Relaxed crystal structures

In3BS3 (P21/m), relaxed in r2SCAN:
{"group": "P2_1/m", "cell": {"a": 6.346, "b": 9.306, "c": 6.424, "beta": 96.67}, "sites": [["In", "2e", -0.006, 0.25, 0.0525], ["In", "4f", 0.2571, 0.5386, 0.6664], ["B", "2e", 0.5198, 0.25, 0.6922], ["S", "2e", 0.2486, 0.25, 0.5688], ["S", "4f", 0.3452, 0.5796, 0.2472]]}

Ga3AsS3 (Amm2), relaxed in r2SCAN:
{"group": "Amm2", "cell": {"a": 3.779, "b": 7.628, "c": 10.914}, "sites": [["Ga", "2a", 0, 0, 0.5], ["Ga", "4e", 0.5, 0.2265, 0.2547], ["As", "2b", 0.5, 0, 0.6357], ["S", "2b", 0.5, 0, 0.1293], ["S", "4d", 0, 0.2525, 0.3838]]}

In3AsS3 (Amm2), relaxed in r2SCAN:
{"group": "Amm2", "cell": {"a": 4.077, "b": 8.251, "c": 11.734}, "sites": [["In", "2a", 0, 0, 0.5], ["In", "4e", 0.5, 0.2275, 0.253], ["As", "2b", 0.5, 0, 0.6361], ["S", "2b", 0.5, 0, 0.1253], ["S", "4d", 0, 0.2532, 0.3826]]}

Ga3AsS3 (Pmn21), relaxed in r2SCAN:
{"group": "Pmn2_1", "cell": {"a": 3.796, "b": 13.099, "c": 6.315}, "sites": [["Ga", "2a", 0, 0.9452, -0.0346], ["Ga", "2a", 0, 0.7929, 0.524], ["Ga", "2a", 0, 0.4533, 0], ["As", "2a", 0, 0.9555, 0.3481], ["S", "2a", 0, 0.2939, 0.8731], ["S", "2a", 0, 0.4591, 0.3756], ["S", "2a", 0, 0.7808, 0.8703]]}

Ga3AsS3 (Pc), relaxed in r2SCAN:
{"group": "Pc", "cell": {"a": 6.629, "b": 7.657, "c": 6.568, "beta": 108.68}, "sites": [["Ga", "2a", 0, 0.3685, 0], ["Ga", "2a", 0.5553, 0.8776, 0.4935], ["Ga", "2a", 0.5305, 0.3663, 0.5052], ["As", "2a", 0.3912, 0.3704, 0.1166], ["S", "2a", 0.9063, 0.8767, 0.6231], ["S", "2a", 0.8985, 0.37, 0.6238], ["S", "2a", 0.4063, 0.8849, 0.119]]}

Ga3AsS3 (Pc), relaxed in r2SCAN:
{"group": "Pc", "cell": {"a": 6.302, "b": 7.651, "c": 6.548, "beta": 90}, "sites": [["Ga", "2a", 0, 0.3693, 0], ["Ga", "2a", 0.5592, 0.8752, 0.6645], ["Ga", "2a", 0.5321, 0.3654, 0.6486], ["As", "2a", 0.3914, 0.3716, -0.0081], ["S", "2a", 0.91, 0.8747, 0.6575], ["S", "2a", 0.8995, 0.3696, 0.6561], ["S", "2a", 0.4101, 0.8854, 0.9917]]}
